Relaxed structures from a DFT study of these cases:
- Mo(C6H6)2 adsorbed on methylated amorphous SiO2 (a model of SiOCH), with 2.8 Si-CH3 and 1.4 OH per nm²
- the reaction O-H* + Mo(C6H6)2 → O-Mo(C6H6)(C6H6·H)* on methylated amorphous SiO2 (a model of SiOCH), with 2.8 Si-CH3 and 1.4 OH per nm²
- the reaction Mo(C6H6)2 → Mo(C6H6)* + C6H6 on methylated amorphous SiO2 (a model of SiOCH), with 2.8 Si-CH3 and 1.4 OH per nm²

They can include metastable forms and reference structures, such as a clean host or a free molecule. Learned potentials proposed many of the starting structures, and made any amorphous part.

A slab (C16H32MoO56Si29), relaxed in r2SCAN+rVV10 with the first 34 atoms held:
134
Lattice="12.0481 0 0 -0.1842 12.0409 0 0 0 32.5" pbc="T T F"
H 6.495 8.504 6
H 1.397 2.37 6.221
H 5.891 4.253 6.189
H 11.44 11.547 6.236
O 0.269 11.59 6.618
O 0.771 2.226 6.933
O 8.161 3.645 7.092
H 10.634 4.226 7.212
Si 6.606 3.958 7.436
Si 6.571 8.685 7.449
Si 0.771 0.764 7.654
O 7.192 10.182 7.744
H 2.94 4.14 7.884
Si 9.444 3.98 8.027
O 5.941 2.668 8.148
O 7.549 7.546 8.092
O 5.076 8.57 8.086
O 2.237 0.405 8.21
O 6.488 5.182 8.481
O 9.145 0.083 8.704
O 11.695 0.874 8.784
O 9.067 5.368 8.81
O 3.884 10.753 8.875
O 9.703 2.679 8.951
Si 7.654 6.183 8.968
Si 7.948 10.878 9
Si 3.326 0.06 9.346
Si 10.2 1.178 9.301
Si 4.285 9.267 9.312
O 8.806 9.659 9.647
O 2.968 8.441 9.835
O 6.863 11.426 10.101
O 5.329 9.28 10.562
O 2.308 11.819 10.685
Si 3.017 4.298 9.33
O 3.014 5.893 9.467
O 4.473 1.164 9.661
Si 5.367 2.514 9.671
O 4.385 3.746 9.99
O 1.804 3.596 10.147
O 7.307 6.462 10.517
Si 2.849 7.023 10.579
O 6.531 2.624 10.817
O 10.326 1.089 10.902
Si 9.2 9.48 11.213
O 1.406 6.792 11.285
O 11.725 3.268 11.53
O 10.678 10.026 11.483
O 4.133 7.033 11.584
Si 1.297 3.315 11.661
O 9.018 7.967 11.72
Si 7.092 11.468 11.715
Si 10.464 2.343 11.917
O 9.036 3.162 11.856
Si 4.968 8.401 11.918
Si 7.581 2.411 12.038
Si 7.673 7.091 11.953
Si 2.001 0.294 12.131
O 7.939 0.846 12.06
O 8.173 10.349 12.097
O 1.961 1.928 12.21
O 0.311 11.831 12.33
O 6.407 7.964 12.517
O 1.689 4.574 12.638
Si 1.159 6.119 12.747
O 5.863 11.272 12.746
Si 11.431 10.606 12.787
O 3.977 9.251 12.867
O 7.999 5.966 13.041
O 0.269 9.356 13.296
O 2.728 11.615 13.263
O 10.753 1.832 13.405
O 11.699 6.12 13.351
O 7.091 2.751 13.548
O 1.931 7.171 13.735
H 9.216 3.89 13.75
O 10.4 11.24 13.886
Si 3.354 10.282 13.955
Si 1.135 8.475 14.346
Si 5.964 11.246 14.413
Si 10.347 0.712 14.496
O 9.175 4.286 14.63
Si 8.503 5.776 14.58
H 7.06 9.108 14.686
H 8.269 10.384 14.717
O 8.792 0.992 14.844
O 6.238 0.723 14.939
Si 7.398 1.853 14.916
Si 11.303 6.466 14.93
O 2.267 9.495 14.881
O 9.716 6.812 14.955
C 7.267 10.118 15.043
O 4.525 10.72 14.951
O 0.066 7.838 15.381
H 6.236 5.475 15.454
H 11.459 4.144 15.739
C 7.111 6.058 15.743
H 6.833 7.114 15.722
O 11.31 0.969 15.754
H 0.879 5.076 16.093
C 11.836 5.115 16.059
H 7.24 10.11 16.136
H 10.27 9.821 16.247
H 1.524 11.841 16.348
H 11.392 0.335 16.493
C 7.267 2.759 16.505
H 6.362 3.364 16.55
H 8.131 3.387 16.706
H 7.377 5.808 16.77
H 11.482 5.302 17.076
H 7.192 2.001 17.289
C 10.241 9.94 17.324
H 9.189 11.846 17.281
C 1.459 11.756 17.426
H 2.322 9.769 17.486
H 0.763 1.68 17.686
H 11.289 8.084 17.705
C 9.643 11.086 17.909
C 1.916 10.583 18.072
C 1.107 0.784 18.187
C 10.804 8.941 18.153
Mo 11.793 10.914 18.719
C 9.612 11.236 19.317
C 1.841 10.486 19.483
C 1.019 0.681 19.595
C 10.759 9.082 19.561
H 9.352 0.08 19.758
H 2.183 9.587 19.981
C 10.166 10.229 20.144
H 0.598 1.493 20.175
H 11.205 8.325 20.194
C 1.299 11.551 20.244
H 10.152 10.344 21.221
H 1.228 11.464 21.321

A slab (C16H32MoO56Si29), relaxed in r2SCAN+rVV10 with the first 34 atoms held:
134
Lattice="12.0481 0 0 -0.1842 12.0409 0 0 0 32.5" pbc="T T F"
H 6.495 8.504 6
H 1.397 2.37 6.221
H 5.891 4.253 6.189
H 11.44 11.547 6.236
O 0.269 11.59 6.618
O 0.771 2.226 6.933
O 8.161 3.645 7.092
H 10.634 4.226 7.212
Si 6.606 3.958 7.436
Si 6.571 8.685 7.449
Si 0.771 0.764 7.654
O 7.192 10.182 7.744
H 2.94 4.14 7.884
Si 9.444 3.98 8.027
O 5.941 2.668 8.148
O 7.549 7.546 8.092
O 5.076 8.57 8.086
O 2.237 0.405 8.21
O 6.488 5.182 8.481
O 9.145 0.083 8.704
O 11.695 0.874 8.784
O 9.067 5.368 8.81
O 3.884 10.753 8.875
O 9.703 2.679 8.951
Si 7.654 6.183 8.968
Si 7.948 10.878 9
Si 3.326 0.06 9.346
Si 10.2 1.178 9.301
Si 4.285 9.267 9.312
O 8.806 9.659 9.647
O 2.968 8.441 9.835
O 6.863 11.426 10.101
O 5.329 9.28 10.562
O 2.308 11.819 10.685
Si 3.012 4.297 9.331
O 3.01 5.892 9.466
O 4.474 1.164 9.664
Si 5.368 2.516 9.67
O 4.38 3.744 9.99
O 1.799 3.598 10.154
O 7.303 6.471 10.513
Si 2.849 7.022 10.579
O 6.541 2.64 10.805
O 10.322 1.082 10.905
Si 9.199 9.486 11.215
O 1.408 6.789 11.288
O 10.671 10.047 11.486
O 11.729 3.242 11.554
O 4.137 7.029 11.58
Si 1.299 3.311 11.67
O 9.018 7.972 11.722
Si 7.088 11.467 11.714
Si 10.472 2.312 11.948
O 9.048 3.143 11.898
Si 7.671 7.095 11.949
Si 4.968 8.399 11.915
O 7.923 0.849 12.049
Si 7.574 2.414 12.039
Si 2.011 0.297 12.132
O 8.173 10.354 12.101
O 1.98 1.931 12.221
O 0.319 11.842 12.331
O 6.408 7.97 12.518
O 1.678 4.571 12.648
Si 1.149 6.117 12.748
O 5.862 11.264 12.748
Si 11.444 10.611 12.785
O 3.97 9.248 12.857
O 7.986 5.956 13.022
O 0.299 9.354 13.244
O 11.683 6.138 13.339
O 2.743 11.621 13.263
O 10.783 1.788 13.433
O 7.047 2.754 13.535
H 9.216 3.896 13.719
O 1.925 7.158 13.742
Si 3.354 10.276 13.95
O 10.451 11.23 13.926
Si 1.131 8.475 14.322
Si 5.964 11.239 14.413
Si 10.307 0.688 14.529
O 9.174 4.283 14.605
Si 8.488 5.767 14.562
H 7.053 9.107 14.729
H 8.276 10.371 14.723
O 8.738 0.977 14.764
O 6.201 0.722 14.938
Si 7.365 1.853 14.897
Si 11.275 6.504 14.913
O 9.684 6.824 14.931
O 2.261 9.49 14.863
O 4.531 10.696 14.948
C 7.272 10.124 15.058
H 3.486 0.952 15.395
H 6.233 5.404 15.439
O 0.034 7.882 15.351
H 1.278 2.121 15.515
C 7.086 6.023 15.719
H 6.771 7.068 15.677
H 11.385 4.207 15.78
O 10.999 0.916 15.957
H 0.853 5.091 16.046
C 11.811 5.171 16.055
H 11.903 0.676 16.225
H 7.249 10.143 16.15
C 3.169 1.42 16.317
C 1.912 2.065 16.394
C 7.279 2.748 16.494
H 6.342 3.295 16.6
H 8.117 3.42 16.647
H 0.131 10.38 16.662
H 7.355 5.8 16.752
H 11.512 5.407 17.079
H 2.479 9.69 17.181
H 7.302 1.985 17.277
H 4.969 0.876 17.387
C 4.018 1.39 17.447
C 1.496 2.675 17.605
C 0.594 10.681 17.595
H 0.522 3.14 17.669
C 1.914 10.271 17.896
Mo 2.021 0.513 18.103
H 10.904 11.785 18.286
C -0.138 11.463 18.525
C 3.617 2.024 18.65
C 2.355 2.664 18.73
C 2.5 10.638 19.131
H 3.516 10.336 19.356
H 4.261 1.99 19.521
H 2.04 3.126 19.658
C 0.451 11.831 19.757
C 1.769 11.413 20.062
H 0.081 0.396 20.464
H 2.228 11.711 20.997

A slab (C16H32MoO56Si29), relaxed in r2SCAN+rVV10 with the first 34 atoms held:
134
Lattice="12.0481 0 0 -0.1842 12.0409 0 0 0 32.5" pbc="T T F"
H 6.495 8.504 6
H 1.397 2.37 6.221
H 5.891 4.253 6.189
H 11.44 11.547 6.236
O 0.269 11.59 6.618
O 0.771 2.226 6.933
O 8.161 3.645 7.092
H 10.634 4.226 7.212
Si 6.606 3.958 7.436
Si 6.571 8.685 7.449
Si 0.771 0.764 7.654
O 7.192 10.182 7.744
H 2.94 4.14 7.884
Si 9.444 3.98 8.027
O 5.941 2.668 8.148
O 7.549 7.546 8.092
O 5.076 8.57 8.086
O 2.237 0.405 8.21
O 6.488 5.182 8.481
O 9.145 0.083 8.704
O 11.695 0.874 8.784
O 9.067 5.368 8.81
O 3.884 10.753 8.875
O 9.703 2.679 8.951
Si 7.654 6.183 8.968
Si 7.948 10.878 9
Si 3.326 0.06 9.346
Si 10.2 1.178 9.301
Si 4.285 9.267 9.312
O 8.806 9.659 9.647
O 2.968 8.441 9.835
O 6.863 11.426 10.101
O 5.329 9.28 10.562
O 2.308 11.819 10.685
Si 3.012 4.297 9.331
O 3.011 5.892 9.466
O 4.474 1.163 9.664
Si 5.368 2.516 9.67
O 4.38 3.744 9.99
O 1.799 3.598 10.154
O 7.302 6.472 10.512
Si 2.85 7.022 10.579
O 6.541 2.64 10.805
O 10.322 1.081 10.905
Si 9.199 9.485 11.215
O 1.408 6.789 11.287
O 10.672 10.045 11.484
O 11.729 3.241 11.555
O 4.137 7.03 11.58
Si 1.299 3.311 11.671
O 9.017 7.971 11.722
Si 7.088 11.467 11.714
Si 10.473 2.31 11.949
O 9.048 3.142 11.899
Si 7.67 7.095 11.949
Si 4.968 8.399 11.915
O 7.924 0.849 12.048
Si 7.574 2.413 12.039
Si 2.01 0.297 12.131
O 8.173 10.354 12.101
O 1.98 1.931 12.221
O 0.318 11.842 12.33
O 6.407 7.971 12.518
O 1.677 4.571 12.648
Si 1.149 6.117 12.748
O 5.862 11.265 12.749
Si 11.445 10.61 12.783
O 3.97 9.25 12.857
O 7.984 5.955 13.022
O 0.302 9.354 13.241
O 11.683 6.139 13.337
O 2.742 11.622 13.263
O 10.783 1.786 13.434
O 7.048 2.752 13.536
H 9.216 3.897 13.717
O 1.925 7.157 13.743
O 10.451 11.226 13.924
Si 3.353 10.277 13.95
Si 1.131 8.474 14.321
Si 5.964 11.239 14.414
Si 10.306 0.683 14.528
O 9.175 4.283 14.603
Si 8.487 5.766 14.561
H 7.049 9.106 14.732
H 8.274 10.367 14.723
O 8.738 0.973 14.762
O 6.201 0.722 14.94
Si 7.366 1.851 14.898
Si 11.274 6.506 14.911
O 9.682 6.825 14.929
O 2.261 9.489 14.862
O 4.53 10.697 14.949
C 7.271 10.123 15.059
O 0.033 7.883 15.349
H 3.496 0.977 15.387
H 6.234 5.401 15.44
H 1.267 2.108 15.496
C 7.086 6.021 15.72
H 6.77 7.065 15.678
H 11.389 4.207 15.769
O 10.998 0.908 15.958
H 0.851 5.097 16.05
C 11.809 5.172 16.051
H 11.902 0.669 16.223
H 7.248 10.144 16.152
C 3.166 1.441 16.307
C 1.898 2.064 16.378
C 7.287 2.746 16.495
H 6.354 3.299 16.605
H 8.13 3.414 16.646
H 0.184 10.36 16.653
H 7.357 5.798 16.752
H 11.501 5.401 17.075
H 2.543 9.71 17.176
H 7.309 1.983 17.278
H 4.974 0.937 17.384
C 4.012 1.431 17.44
C 1.466 2.668 17.586
H 0.484 3.116 17.646
C 0.638 10.665 17.589
C 1.966 10.279 17.891
Mo 2.031 0.52 18.092
H 10.93 11.745 18.273
C -0.109 11.435 18.516
C 3.597 2.064 18.638
C 2.323 2.679 18.713
C 2.545 10.66 19.125
H 3.569 10.385 19.349
H 4.241 2.05 19.509
H 1.999 3.143 19.637
C 0.473 11.815 19.749
C 1.798 11.423 20.055
H 0.092 0.372 20.454
H 2.252 11.734 20.989

A slab (C16H32MoO56Si29), relaxed in r2SCAN+rVV10 with the first 34 atoms held:
134
Lattice="12.0481 0 0 -0.1842 12.0409 0 0 0 32.5" pbc="T T F"
H 6.495 8.504 6
H 1.397 2.37 6.221
H 5.891 4.253 6.189
H 11.44 11.547 6.236
O 0.269 11.59 6.618
O 0.771 2.226 6.933
O 8.161 3.645 7.092
H 10.634 4.226 7.212
Si 6.606 3.958 7.436
Si 6.571 8.685 7.449
Si 0.771 0.764 7.654
O 7.192 10.182 7.744
H 2.94 4.14 7.884
Si 9.444 3.98 8.027
O 5.941 2.668 8.148
O 7.549 7.546 8.092
O 5.076 8.57 8.086
O 2.237 0.405 8.21
O 6.488 5.182 8.481
O 9.145 0.083 8.704
O 11.695 0.874 8.784
O 9.067 5.368 8.81
O 3.884 10.753 8.875
O 9.703 2.679 8.951
Si 7.654 6.183 8.968
Si 7.948 10.878 9
Si 3.326 0.06 9.346
Si 10.2 1.178 9.301
Si 4.285 9.267 9.312
O 8.806 9.659 9.647
O 2.968 8.441 9.835
O 6.863 11.426 10.101
O 5.329 9.28 10.562
O 2.308 11.819 10.685
Si 3.016 4.298 9.33
O 3.012 5.893 9.468
O 4.472 1.164 9.661
Si 5.366 2.515 9.671
O 4.384 3.747 9.989
O 1.803 3.597 10.147
O 7.307 6.463 10.517
Si 2.85 7.023 10.579
O 6.529 2.625 10.818
O 10.325 1.088 10.902
Si 9.202 9.482 11.213
O 1.406 6.793 11.287
O 11.725 3.268 11.53
O 10.679 10.03 11.486
O 4.135 7.032 11.583
Si 1.296 3.316 11.662
O 9.02 7.968 11.719
Si 7.093 11.468 11.715
Si 10.461 2.344 11.914
O 9.034 3.164 11.85
Si 4.97 8.4 11.917
Si 7.58 2.412 12.038
Si 7.676 7.092 11.952
Si 2.003 0.296 12.131
O 7.937 0.847 12.061
O 8.175 10.35 12.097
O 1.963 1.93 12.21
O 0.313 11.834 12.333
O 6.409 7.965 12.517
O 1.688 4.574 12.639
Si 1.159 6.12 12.749
O 5.866 11.269 12.748
Si 11.433 10.609 12.79
O 3.978 9.25 12.866
O 8.003 5.966 13.039
O 0.273 9.357 13.293
O 2.733 11.618 13.262
O 10.744 1.833 13.402
O 11.699 6.122 13.353
O 7.095 2.752 13.549
O 1.932 7.17 13.738
H 9.22 3.887 13.752
O 10.408 11.241 13.896
Si 3.357 10.283 13.953
Si 1.138 8.477 14.345
Si 5.968 11.246 14.415
Si 10.347 0.715 14.498
O 9.18 4.287 14.631
Si 8.504 5.775 14.578
H 7.064 9.11 14.713
H 8.275 10.384 14.717
O 8.792 0.99 14.849
O 6.237 0.725 14.937
Si 7.4 1.853 14.917
Si 11.302 6.47 14.932
O 2.269 9.497 14.879
O 9.715 6.813 14.957
O 4.529 10.717 14.95
C 7.275 10.125 15.053
H 6.237 5.464 15.443
O 0.065 7.845 15.379
O 11.312 0.994 15.749
C 7.107 6.053 15.736
H 6.824 7.107 15.713
H 11.457 4.151 15.752
H 0.881 5.082 16.094
C 11.837 5.123 16.065
H 7.254 10.135 16.146
H 1.819 0.015 16.196
H 10.457 9.911 16.375
H 11.471 0.36 16.475
C 7.266 2.759 16.505
H 6.357 3.359 16.552
H 8.126 3.392 16.705
H 7.369 5.804 16.765
H 11.489 5.318 17.082
H 7.196 2.002 17.29
C 1.647 12.009 17.278
H 2.647 10.089 17.351
H 0.828 1.876 17.525
C 10.518 10.036 17.451
H 9.363 11.881 17.495
H 11.693 8.241 17.74
C 2.225 10.897 17.933
C 1.27 1.029 18.034
C 9.908 11.15 18.083
C 11.207 9.075 18.228
Mo 0.076 11.109 18.707
C 2.242 10.85 19.348
C 1.279 0.976 19.447
C 9.99 11.306 19.489
C 11.278 9.224 19.635
H 2.673 9.994 19.854
H 9.721 0.126 19.966
H 0.84 1.78 20.024
C 1.677 11.905 20.105
H 11.82 8.497 20.228
C 10.671 10.338 20.266
H 1.677 11.855 21.187
H 10.746 10.459 21.34

A slab (C16H32MoO56Si29), relaxed in r2SCAN+rVV10 with the first 34 atoms held:
134
Lattice="12.0481 0 0 -0.1842 12.0409 0 0 0 32.5" pbc="T T F"
H 6.495 8.504 6
H 1.397 2.37 6.221
H 5.891 4.253 6.189
H 11.44 11.547 6.236
O 0.269 11.59 6.618
O 0.771 2.226 6.933
O 8.161 3.645 7.092
H 10.634 4.226 7.212
Si 6.606 3.958 7.436
Si 6.571 8.685 7.449
Si 0.771 0.764 7.654
O 7.192 10.182 7.744
H 2.94 4.14 7.884
Si 9.444 3.98 8.027
O 5.941 2.668 8.148
O 7.549 7.546 8.092
O 5.076 8.57 8.086
O 2.237 0.405 8.21
O 6.488 5.182 8.481
O 9.145 0.083 8.704
O 11.695 0.874 8.784
O 9.067 5.368 8.81
O 3.884 10.753 8.875
O 9.703 2.679 8.951
Si 7.654 6.183 8.968
Si 7.948 10.878 9
Si 3.326 0.06 9.346
Si 10.2 1.178 9.301
Si 4.285 9.267 9.312
O 8.806 9.659 9.647
O 2.968 8.441 9.835
O 6.863 11.426 10.101
O 5.329 9.28 10.562
O 2.308 11.819 10.685
Si 3.009 4.298 9.332
O 2.998 5.893 9.466
O 4.473 1.166 9.665
Si 5.366 2.519 9.67
O 4.379 3.748 9.988
O 1.8 3.598 10.161
O 7.301 6.475 10.511
Si 2.85 7.022 10.581
O 6.541 2.651 10.803
O 10.328 1.085 10.906
Si 9.204 9.487 11.214
O 1.414 6.791 11.304
O 10.681 10.038 11.483
O 11.734 3.244 11.566
O 4.143 7.023 11.573
Si 1.305 3.31 11.678
O 9.017 7.973 11.722
Si 7.09 11.468 11.714
O 9.052 3.145 11.899
Si 7.67 7.098 11.947
Si 4.968 8.397 11.914
O 7.921 0.855 12.034
Si 10.475 2.314 11.951
Si 7.575 2.419 12.035
Si 2.018 0.292 12.134
O 8.182 10.361 12.099
O 1.984 1.927 12.225
O 0.325 11.839 12.34
O 6.408 7.973 12.519
O 1.686 4.57 12.66
O 5.867 11.263 12.75
Si 1.158 6.118 12.765
Si 11.447 10.606 12.785
O 3.961 9.233 12.856
O 7.979 5.953 13.015
O 0.301 9.351 13.256
O 2.75 11.605 13.255
O 10.782 1.791 13.44
O 11.694 6.128 13.359
O 7.051 2.757 13.533
H 9.223 3.9 13.722
O 1.929 7.159 13.763
O 10.442 11.227 13.912
Si 3.358 10.266 13.951
Si 1.131 8.478 14.341
Si 5.962 11.245 14.417
Si 10.286 0.679 14.517
O 9.194 4.3 14.602
Si 8.489 5.775 14.552
O 8.71 0.934 14.722
H 8.275 10.36 14.709
H 7.035 9.115 14.766
O 6.175 0.732 14.936
Si 7.357 1.838 14.886
Si 11.263 6.511 14.923
O 9.674 6.847 14.911
O 2.261 9.496 14.882
O 4.541 10.67 14.946
H 1.443 1.175 15.044
C 7.275 10.137 15.066
H 2.095 3.55 15.38
H 6.237 5.397 15.424
O 0.033 7.879 15.366
H 11.514 4.188 15.715
C 7.087 6.016 15.715
H 6.769 7.061 15.686
C 2.156 1.429 15.823
O 10.94 0.882 15.967
C 2.545 2.779 15.993
C 11.733 5.183 16.104
H 11.862 1.081 16.196
H 7.27 10.181 16.158
H 0.745 5.238 16.356
C 7.346 2.733 16.486
H 2.255 11.419 16.488
C 2.746 0.409 16.609
H 8.244 3.328 16.632
H 6.466 3.366 16.59
H 7.359 5.779 16.744
C 3.526 3.112 16.957
H 11.171 5.307 17.033
H 3.812 4.148 17.103
H 7.297 1.97 17.266
C 3.742 0.741 17.555
C 4.126 2.091 17.735
H 10.976 2.813 17.857
Mo 1.888 1.957 18.048
H 4.01 12.004 18.158
H 11.295 0.411 18.42
H 4.867 2.347 18.483
C 11.764 2.525 18.543
C 11.946 1.155 18.861
H 0.438 4.548 18.862
C 0.569 3.502 19.107
C 0.932 0.764 19.743
C 1.605 3.11 19.989
H 0.897 11.757 19.974
C 1.785 1.742 20.308
H 2.272 3.854 20.406
H 2.593 1.441 20.964

A slab (C16H32MoO56Si29), relaxed in r2SCAN+rVV10 with the first 34 atoms held:
134
Lattice="12.0481 0 0 -0.1842 12.0409 0 0 0 32.5" pbc="T T F"
H 6.495 8.504 6
H 1.397 2.37 6.221
H 5.891 4.253 6.189
H 11.44 11.547 6.236
O 0.269 11.59 6.618
O 0.771 2.226 6.933
O 8.161 3.645 7.092
H 10.634 4.226 7.212
Si 6.606 3.958 7.436
Si 6.571 8.685 7.449
Si 0.771 0.764 7.654
O 7.192 10.182 7.744
H 2.94 4.14 7.884
Si 9.444 3.98 8.027
O 5.941 2.668 8.148
O 7.549 7.546 8.092
O 5.076 8.57 8.086
O 2.237 0.405 8.21
O 6.488 5.182 8.481
O 9.145 0.083 8.704
O 11.695 0.874 8.784
O 9.067 5.368 8.81
O 3.884 10.753 8.875
O 9.703 2.679 8.951
Si 7.654 6.183 8.968
Si 7.948 10.878 9
Si 3.326 0.06 9.346
Si 10.2 1.178 9.301
Si 4.285 9.267 9.312
O 8.806 9.659 9.647
O 2.968 8.441 9.835
O 6.863 11.426 10.101
O 5.329 9.28 10.562
O 2.308 11.819 10.685
Si 3.017 4.298 9.33
O 3.013 5.893 9.467
O 4.472 1.164 9.661
Si 5.367 2.514 9.671
O 4.385 3.746 9.989
O 1.803 3.597 10.147
O 7.307 6.462 10.517
Si 2.849 7.023 10.579
O 6.53 2.624 10.817
O 10.325 1.089 10.902
Si 9.201 9.481 11.213
O 1.406 6.793 11.286
O 11.725 3.268 11.53
O 10.679 10.028 11.483
O 4.134 7.033 11.584
Si 1.297 3.316 11.662
O 9.019 7.967 11.72
Si 7.093 11.468 11.715
Si 10.463 2.344 11.916
O 9.035 3.163 11.853
Si 4.969 8.401 11.917
Si 7.581 2.411 12.038
Si 7.674 7.091 11.953
Si 2.002 0.295 12.131
O 7.938 0.846 12.061
O 8.174 10.349 12.097
O 1.962 1.929 12.21
O 0.312 11.833 12.331
O 6.408 7.965 12.517
O 1.689 4.574 12.639
Si 1.159 6.119 12.748
O 5.864 11.27 12.747
Si 11.432 10.608 12.788
O 3.977 9.251 12.867
O 8 5.966 13.04
O 0.272 9.357 13.294
O 2.73 11.616 13.263
O 10.749 1.833 13.404
O 11.699 6.121 13.352
O 7.093 2.751 13.548
O 1.931 7.17 13.736
H 9.218 3.889 13.753
O 10.403 11.24 13.889
Si 3.355 10.282 13.954
Si 1.136 8.476 14.345
Si 5.966 11.245 14.414
Si 10.347 0.714 14.496
O 9.176 4.287 14.632
Si 8.502 5.777 14.579
H 7.063 9.108 14.698
H 8.272 10.385 14.717
O 8.792 0.991 14.848
O 6.238 0.724 14.938
Si 7.399 1.853 14.917
Si 11.301 6.469 14.93
O 2.268 9.495 14.88
O 9.714 6.814 14.955
C 7.271 10.121 15.047
O 4.527 10.718 14.951
O 0.065 7.842 15.379
H 6.235 5.472 15.451
H 11.455 4.15 15.749
C 7.109 6.058 15.741
H 6.829 7.113 15.718
O 11.312 0.979 15.75
H 0.878 5.08 16.096
C 11.834 5.121 16.063
H 7.247 10.12 16.14
H 10.329 9.87 16.298
H 1.568 11.91 16.286
H 11.421 0.345 16.486
C 7.265 2.76 16.505
H 6.358 3.364 16.546
H 8.127 3.389 16.707
H 7.374 5.809 16.769
H 11.483 5.315 17.08
H 7.187 2.004 17.29
H 2.447 9.882 17.441
C 10.336 9.987 17.376
C 1.533 11.844 17.367
H 9.251 11.875 17.371
H 0.794 1.751 17.613
H 11.421 8.146 17.717
C 2.034 10.696 18.023
C 9.738 11.122 17.982
C 1.174 0.874 18.122
C 10.944 8.996 18.183
Mo -0.131 10.989 18.716
C 1.993 10.621 19.436
C 9.754 11.271 19.39
C 1.126 0.795 19.533
C 10.949 9.139 19.592
H 9.488 0.102 19.848
H 2.364 9.738 19.941
H 0.706 1.611 20.108
H 11.431 8.389 20.209
C 10.358 10.276 20.197
C 1.445 11.688 20.191
H 10.384 10.392 21.274
H 1.399 11.618 21.271

A slab (C10H26MoO56Si29), relaxed in r2SCAN+rVV10 with the first 34 atoms held:
122
Lattice="12.0481 0 0 -0.1842 12.0409 0 0 0 32.5" pbc="T T F"
H 6.495 8.504 6
H 1.397 2.37 6.221
H 5.891 4.253 6.189
H 11.44 11.547 6.236
O 0.269 11.591 6.618
O 0.771 2.226 6.933
O 8.161 3.645 7.092
H 10.633 4.226 7.212
Si 6.606 3.958 7.436
Si 6.571 8.685 7.449
Si 0.771 0.764 7.654
O 7.192 10.182 7.744
H 2.94 4.14 7.884
Si 9.444 3.98 8.027
O 5.941 2.668 8.148
O 7.549 7.546 8.092
O 5.076 8.57 8.086
O 2.237 0.405 8.21
O 6.488 5.182 8.481
O 9.145 0.083 8.704
O 11.695 0.874 8.784
O 9.067 5.368 8.81
O 3.884 10.753 8.875
O 9.703 2.679 8.951
Si 7.654 6.183 8.968
Si 7.948 10.878 9.001
Si 3.326 0.06 9.347
Si 10.2 1.178 9.301
Si 4.285 9.267 9.312
O 8.806 9.659 9.647
O 2.968 8.441 9.835
O 6.863 11.426 10.101
O 5.329 9.28 10.562
O 2.308 11.819 10.685
Si 3.019 4.301 9.327
O 3.016 5.895 9.459
O 4.471 1.164 9.66
Si 5.364 2.514 9.668
O 4.386 3.748 9.989
O 1.804 3.6 10.14
O 7.308 6.461 10.517
Si 2.851 7.022 10.575
O 6.53 2.616 10.81
O 10.323 1.096 10.905
Si 9.193 9.484 11.218
O 1.405 6.791 11.277
O 11.724 3.28 11.514
O 10.66 10.051 11.515
O 4.137 7.026 11.576
Si 1.298 3.318 11.654
O 9.018 7.969 11.72
Si 7.084 11.469 11.715
Si 10.459 2.364 11.901
O 9.025 3.166 11.852
Si 4.968 8.396 11.916
Si 7.57 2.411 12.039
Si 7.675 7.087 11.954
Si 2.002 0.291 12.133
O 7.933 0.845 12.076
O 8.163 10.35 12.101
O 1.957 1.926 12.193
O 0.31 11.835 12.345
O 6.408 7.96 12.515
O 1.684 4.575 12.631
Si 1.152 6.12 12.739
O 5.849 11.262 12.734
Si 11.424 10.621 12.815
O 3.97 9.235 12.866
O 8.006 5.959 13.036
O 11.686 6.122 13.331
O 0.236 9.362 13.336
O 2.731 11.599 13.251
O 10.76 1.87 13.4
O 7.069 2.768 13.538
O 1.918 7.172 13.727
H 9.185 3.877 13.757
O 10.421 11.289 13.937
Si 3.351 10.267 13.957
Si 1.123 8.464 14.361
Si 5.962 11.238 14.402
Si 10.317 0.766 14.484
H 3.331 1.795 14.585
O 9.149 4.268 14.639
Si 8.485 5.766 14.584
H 7.104 9.116 14.66
H 8.282 10.417 14.745
O 6.247 0.716 14.91
O 8.795 1.08 14.877
Si 7.356 1.889 14.923
Si 11.293 6.446 14.917
O 2.257 9.488 14.881
O 4.531 10.702 14.942
O 9.707 6.789 14.963
C 7.276 10.125 15.037
H 3.416 4.155 15.436
O 0.059 7.808 15.391
H 6.222 5.434 15.451
C 2.962 2.024 15.577
H 11.424 4.091 15.632
H 6.765 7.102 15.647
C 7.076 6.057 15.721
O 11.291 1.037 15.784
H 0.908 5.03 15.945
C 11.857 5.063 15.988
H 2.167 12.013 16.023
C 3.032 3.363 16.073
H 7.215 10.101 16.127
H 11.716 0.279 16.198
Mo 0.968 2.617 16.195
C 2.42 0.989 16.4
C 7.134 2.786 16.501
H 6.165 3.288 16.525
H 7.925 3.495 16.723
H 7.332 5.862 16.763
H 11.578 5.218 17.032
H 7.114 2.026 17.287
C 2.514 3.669 17.362
C 1.867 1.305 17.674
H 2.492 4.7 17.703
C 1.895 2.654 18.152
H 1.391 0.529 18.269
H 1.445 2.905 19.107
